Relaxed point defects in Zr2NbB6 (P6/mmm)

Each is one defect in a periodic cell, named by the atoms that it adds and removes. Nearby atoms may have rearranged, and its site needn't be the most stable one. Unless it was free, the lattice is the bulk crystal's, which may come from another functional.

Cu in place of one Zr atom (B54CuNb9Zr17), relaxed in r2SCAN:
81
Lattice="-9.4331 0 0 4.7165 -8.1693 0 0 0 10.4144" pbc="T T T"
B -1.578 -6.357 1.645
B 1.584 -6.357 1.645
B -4.713 -4.547 1.645
B 0.003 -3.619 1.645
B -6.295 -1.808 1.645
B -3.132 -1.808 1.645
B -3.169 -7.276 1.655
B 0.003 -7.262 1.654
B 3.175 -7.276 1.655
B -4.713 -6.384 1.655
B -1.571 -4.536 1.654
B 1.577 -4.536 1.654
B -6.288 -3.63 1.654
B -3.139 -3.63 1.654
B 0.003 -1.782 1.655
B -7.885 -0.89 1.655
B -4.713 -0.903 1.654
B -1.542 -0.89 1.655
Zr -1.601 -8.168 3.402
Zr 1.607 -8.168 3.402
Zr -6.27 -5.472 3.402
Zr -3.157 -5.472 3.402
Zr 0.003 -5.445 3.409
Zr -7.874 -2.694 3.402
Zr -4.713 -2.721 3.409
Zr -1.553 -2.694 3.402
Cu -4.714 -8.168 3.993
B -3.135 -7.256 5.227
B 0.003 -7.261 5.194
B 3.141 -7.256 5.227
B -1.569 -6.352 5.196
B 1.575 -6.352 5.196
B -4.713 -6.345 5.227
B -4.714 -4.537 5.196
B -1.57 -4.537 5.194
B 1.576 -4.536 5.194
B -6.286 -3.629 5.194
B -3.141 -3.629 5.194
B 0.003 -3.629 5.196
B -6.286 -1.814 5.196
B -3.141 -1.814 5.196
B 0.003 -1.821 5.227
B -7.851 -0.91 5.227
B -4.714 -0.905 5.194
B -1.576 -0.91 5.227
Zr -4.713 -8.168 7.027
Zr -1.57 -8.168 6.986
Zr 1.576 -8.168 6.985
Zr -6.285 -5.445 6.985
Zr -3.142 -5.445 6.985
Zr 0.003 -5.444 6.99
Zr -7.858 -2.72 6.985
Zr -4.713 -2.721 6.99
Zr -1.568 -2.72 6.985
B -3.138 -7.258 8.756
B 0.003 -7.262 8.753
B 3.145 -7.258 8.756
B -1.569 -6.352 8.752
B 1.575 -6.352 8.752
B -4.713 -6.349 8.756
B -4.713 -4.537 8.752
B -1.571 -4.535 8.753
B 1.577 -4.536 8.753
B -6.288 -3.63 8.753
B -3.139 -3.63 8.753
B 0.003 -3.629 8.752
B -6.285 -1.814 8.752
B -3.141 -1.814 8.752
B 0.003 -1.817 8.756
B -7.855 -0.908 8.756
B -4.713 -0.903 8.753
B -1.572 -0.908 8.756
Nb -4.714 -8.168 10.382
Nb -1.568 -8.168 10.406
Nb 1.574 -8.168 10.406
Nb -6.286 -5.444 10.406
Nb -3.141 -5.444 10.406
Nb 0.003 -5.444 10.398
Nb -7.857 -2.722 10.406
Nb -4.713 -2.721 10.398
Nb -1.57 -2.722 10.406

Cu in place of one Nb atom (B54CuNb8Zr18), relaxed in r2SCAN:
81
Lattice="-9.4331 0 0 4.7165 -8.1693 0 0 0 10.4144" pbc="T T T"
Cu -4.296 -7.931 0.003
Nb -3.129 -5.415 0.001
Nb 0.002 -5.445 0.001
Nb 3.139 -5.447 0.001
Nb -4.719 -2.725 0.001
Nb -1.573 -2.717 0.001
Nb 1.569 -2.727 0.001
Nb -6.254 -0.002 0.001
Nb -3.139 -0.003 0.001
B 3.15 -7.275 1.633
B -4.723 -6.363 1.645
B -0.009 -1.804 1.633
B -7.872 -0.909 1.645
B -1.565 -0.904 1.63
B -3.137 -7.257 1.671
B 0.001 -7.26 1.662
B -1.575 -6.356 1.662
B 1.577 -6.361 1.664
B -4.72 -4.548 1.661
B -1.57 -4.538 1.662
B 1.568 -4.541 1.662
B -6.29 -3.632 1.66
B -3.148 -3.629 1.662
B -0.003 -3.623 1.664
B -6.299 -1.814 1.661
B -3.14 -1.813 1.665
B -4.717 -0.912 1.662
Zr -3.149 -5.449 3.417
Zr -0.004 -5.448 3.423
Zr 3.141 -5.45 3.418
Zr -4.722 -2.726 3.422
Zr -1.576 -2.725 3.419
Zr 1.567 -2.725 3.418
Zr -6.294 -0.003 3.417
Zr -3.148 -0.003 3.419
Zr -0.006 -0.003 3.443
B -3.15 -7.265 5.208
B -0.003 -7.268 5.208
B 3.141 -7.264 5.208
B -4.721 -6.357 5.208
B -1.577 -6.357 5.208
B 1.568 -6.357 5.208
B -4.721 -4.541 5.208
B -1.579 -4.538 5.208
B 1.571 -4.539 5.208
B -6.296 -3.635 5.208
B -3.146 -3.634 5.208
B -0.005 -3.633 5.208
B -6.294 -1.818 5.208
B -3.149 -1.818 5.208
B -0.004 -1.817 5.208
B -7.866 -0.91 5.208
B -4.72 -0.907 5.208
B -1.576 -0.91 5.208
Zr -3.15 -5.449 6.999
Zr -0.004 -5.448 6.993
Zr 3.14 -5.45 6.999
Zr -4.722 -2.726 6.994
Zr -1.576 -2.725 6.997
Zr 1.567 -2.725 6.999
Zr -6.294 -0.003 6.999
Zr -3.148 -0.003 6.997
Zr -0.006 -0.004 6.973
B -3.138 -7.258 8.746
B 0.001 -7.26 8.755
B 3.15 -7.275 8.784
B -4.724 -6.364 8.772
B -1.576 -6.356 8.754
B 1.577 -6.361 8.752
B -4.72 -4.548 8.755
B -1.571 -4.538 8.755
B 1.568 -4.541 8.755
B -6.29 -3.632 8.756
B -3.148 -3.629 8.755
B -0.003 -3.623 8.752
B -6.299 -1.814 8.755
B -3.14 -1.813 8.752
B -0.009 -1.804 8.784
B -7.873 -0.909 8.772
B -4.717 -0.912 8.755
B -1.566 -0.904 8.787

Cu in place of one B atom (B53CuNb9Zr18), relaxed in r2SCAN:
81
Lattice="-9.4331 0 0 4.7165 -8.1693 0 0 0 10.4144" pbc="T T T"
B -3.025 -7.327 1.651
B 0.003 -7.257 1.655
B 3.031 -7.327 1.651
Cu -4.713 -6.352 1.651
B -1.549 -6.361 1.655
B 1.555 -6.361 1.655
B -1.571 -4.538 1.654
B 1.577 -4.538 1.655
B -4.713 -4.403 1.651
B -6.288 -3.608 1.655
B -3.139 -3.608 1.655
B 0.003 -3.629 1.66
B -6.288 -1.815 1.655
B -3.138 -1.815 1.656
B 0.003 -1.811 1.655
B -7.84 -0.919 1.655
B -4.713 -0.906 1.653
B -1.587 -0.919 1.655
Zr 0.003 -5.446 3.425
Zr -7.857 -2.721 3.425
Zr -4.714 -2.712 3.434
Zr -1.57 -2.721 3.425
Zr -6.278 -0.003 3.434
Zr -3.149 -0.003 3.434
Zr -3.109 -5.426 3.462
Zr 3.115 -5.426 3.462
Zr 0.003 -0.036 3.462
B -3.14 -7.261 5.21
B 0.003 -7.258 5.219
B 3.146 -7.261 5.21
B -4.713 -6.352 5.203
B -1.567 -6.353 5.216
B 1.573 -6.353 5.216
B -4.714 -4.535 5.21
B -1.567 -4.536 5.216
B 1.573 -4.536 5.215
B -6.286 -3.626 5.216
B -3.141 -3.626 5.216
B 0.003 -3.629 5.217
B -6.287 -1.815 5.219
B -3.14 -1.814 5.219
B 0.003 -1.816 5.215
B -7.856 -0.907 5.216
B -4.714 -0.906 5.216
B -1.572 -0.907 5.216
Zr -4.713 -8.167 7
Zr -1.568 -8.168 6.998
Zr 1.574 -8.168 6.998
Zr -6.285 -5.445 7
Zr -3.142 -5.445 7
Zr 0.003 -5.445 6.995
Zr -7.857 -2.721 6.995
Zr -4.714 -2.72 6.998
Zr -1.57 -2.721 6.995
B -1.563 -4.534 8.75
B 0.003 -3.629 8.75
B -3.142 -7.26 8.763
B 0.003 -7.26 8.753
B 3.148 -7.26 8.763
B -4.714 -6.352 8.779
B -1.565 -6.353 8.754
B 1.571 -6.353 8.754
B -4.713 -4.537 8.763
B 1.57 -4.534 8.75
B -6.287 -3.625 8.754
B -3.14 -3.625 8.754
B -6.285 -1.814 8.753
B -3.142 -1.813 8.753
B 0.003 -1.82 8.75
B -7.855 -0.909 8.754
B -4.713 -0.906 8.752
B -1.572 -0.909 8.754
Nb -3.095 -5.418 10.372
Nb 0.003 -5.444 10.407
Nb 3.101 -5.418 10.372
Nb -7.858 -2.722 10.407
Nb -4.713 -2.709 10.404
Nb -1.569 -2.722 10.407
Nb 0.003 -0.052 10.372
Nb -6.275 -0.005 10.404
Nb -3.152 -0.005 10.404
